Relaxed surfaces of VFeSi2O6 (Pbca)

Miller indices refer to the conventional cell with roughly a = 18.6 Å, b = 9.1 Å, c = 5.2 Å. A slab's termination, or an adsorbate's site, needn't be the most stable one. Unless it was free, the lattice is the bulk crystal's, which may come from another functional.

A (010) slab with O added as an adsorbate (Fe8O49Si16V8, net moment 2 μB), relaxed in r2SCAN+U with the first 24 atoms held:
81
Lattice="5.209 0 0 0 18.6069 0 0 0 23.5945" pbc="T T F"
O 4.678 5.729 6.016
O 3.129 15.032 6.015
O 1.808 8.121 6.23
O 0.788 17.425 6.231
Fe 3.344 7.028 6.282
Fe 4.46 16.333 6.282
Si 4.898 5.026 7.437
Si 2.909 14.329 7.437
O 4.903 3.422 7.498
Si 1.136 8.792 7.508
O 2.904 12.725 7.497
Si 1.462 18.096 7.507
O 1.516 1.092 7.569
V 3.21 2.258 7.618
O 1.083 10.396 7.569
V 4.597 11.561 7.617
O 4.741 8.294 7.786
O 3.067 17.598 7.784
O 1.002 5.591 8.249
O 1.594 14.894 8.248
O 3.606 5.652 8.283
O 4.198 14.955 8.287
O 2.117 8.281 8.786
O 0.482 17.585 8.787
Si 3.7 8.721 9.027
Si 4.11 18.026 9.036
O 4.093 1.052 9.056
V 0.597 2.314 9.093
O 2.351 3.457 9.072
Si 2.313 5.079 9.08
O 3.716 10.349 9.053
V 1.999 11.605 9.087
O 0.248 12.76 9.075
Si 0.282 14.386 9.09
O 4.224 8.005 10.355
O 3.599 17.323 10.373
O 2.198 5.763 10.528
Fe 0.723 7.06 10.502
O 0.386 15.074 10.535
Fe 1.88 16.368 10.458
O 4.806 3.595 10.557
Fe 4.492 11.538 10.649
O 2.996 12.832 10.553
O 1.609 1.299 10.728
Fe 3.339 2.244 10.657
O 0.988 10.536 10.716
V 3.198 6.992 11.947
Si 4.894 4.233 12.029
Si 2.897 13.517 12.003
O 2.86 15.142 12.022
V 4.61 16.298 12.016
O 1.112 17.565 12.046
Si 1.095 0.59 12.065
Si 1.508 9.889 12.078
O 4.959 5.863 12.16
O 1.492 8.244 12.151
O 4.717 1.027 12.3
O 3.09 10.325 12.281
O 0.958 3.614 12.816
O 3.559 3.713 12.82
O 1.606 12.942 12.794
O 4.216 13.003 12.83
O 2.138 1.016 13.311
O 4.19 8.199 13.334
O 0.458 10.337 13.305
O 2.214 5.885 13.435
V 1.998 16.346 13.477
O 3.691 17.519 13.526
Si 3.74 0.517 13.586
Si 2.247 4.284 13.626
V 0.636 7.107 13.618
Si 4.077 9.795 13.55
O 0.315 15.166 13.599
Si 0.322 13.559 13.653
Fe 0.722 2.311 14.849
O 3.371 10.398 14.835
O 4.414 1.196 14.858
Fe 1.83 11.497 14.856
O 2.055 3.627 15.066
O 0.533 12.843 15.07
O 0.734 7.332 15.169

A (010) slab with O added as an adsorbate (Fe8O49Si16V8, net moment 2 μB), relaxed in r2SCAN+U with the first 24 atoms held:
81
Lattice="5.209 0 0 0 18.6069 0 0 0 23.5945" pbc="T T F"
O 4.678 5.729 6.016
O 3.129 15.032 6.015
O 1.808 8.121 6.23
O 0.788 17.425 6.231
Fe 3.344 7.028 6.282
Fe 4.46 16.333 6.282
Si 4.898 5.026 7.437
Si 2.909 14.329 7.437
O 4.903 3.422 7.498
Si 1.136 8.792 7.508
O 2.904 12.725 7.497
Si 1.462 18.096 7.507
O 1.516 1.092 7.569
V 3.21 2.258 7.618
O 1.083 10.396 7.569
V 4.597 11.561 7.617
O 4.741 8.294 7.786
O 3.067 17.598 7.784
O 1.002 5.591 8.249
O 1.594 14.894 8.248
O 3.606 5.652 8.283
O 4.198 14.955 8.287
O 2.117 8.281 8.786
O 0.482 17.585 8.787
Si 3.699 8.716 9.03
Si 4.108 18.025 9.037
O 4.09 1.05 9.058
V 0.594 2.312 9.094
O 2.349 3.455 9.071
Si 2.313 5.076 9.079
O 3.724 10.345 9.059
V 2.015 11.604 9.089
O 0.263 12.761 9.067
Si 0.281 14.389 9.089
O 4.216 7.998 10.361
O 3.592 17.322 10.372
O 2.196 5.757 10.53
Fe 0.706 7.037 10.51
O 0.374 15.081 10.53
Fe 1.868 16.375 10.458
O 4.8 3.585 10.559
Fe 4.534 11.542 10.627
O 3.047 12.815 10.581
O 1.596 1.294 10.734
Fe 3.33 2.238 10.66
O 1.009 10.523 10.703
Si 4.88 4.237 12.025
V 3.19 6.979 11.958
Si 2.821 13.51 12.017
O 2.827 15.138 12.013
V 4.584 16.287 12.018
O 1.089 17.56 12.049
Si 1.074 0.584 12.067
O 4.953 5.863 12.15
O 1.488 8.238 12.134
Si 1.507 9.887 12.077
O 4.695 1.02 12.299
O 3.083 10.311 12.313
O 1.416 12.959 12.609
O 0.933 3.607 12.827
O 3.536 3.719 12.806
O 4.032 13.026 13.019
O 2.115 1.01 13.317
O 0.449 10.33 13.293
O 4.194 8.174 13.356
O 2.193 5.876 13.46
V 1.966 16.329 13.478
O 3.661 17.509 13.524
Si 3.718 0.506 13.586
Si 2.228 4.272 13.629
V 0.685 7.173 13.635
Si 4.081 9.777 13.566
Si 0.258 13.551 13.644
O 0.277 15.161 13.608
Fe 0.718 2.289 14.838
O 4.399 1.183 14.856
O 3.404 10.371 14.87
Fe 1.861 11.455 14.892
O 0.618 12.841 15.035
O 2.044 3.612 15.069
O 0.984 7.691 15.089
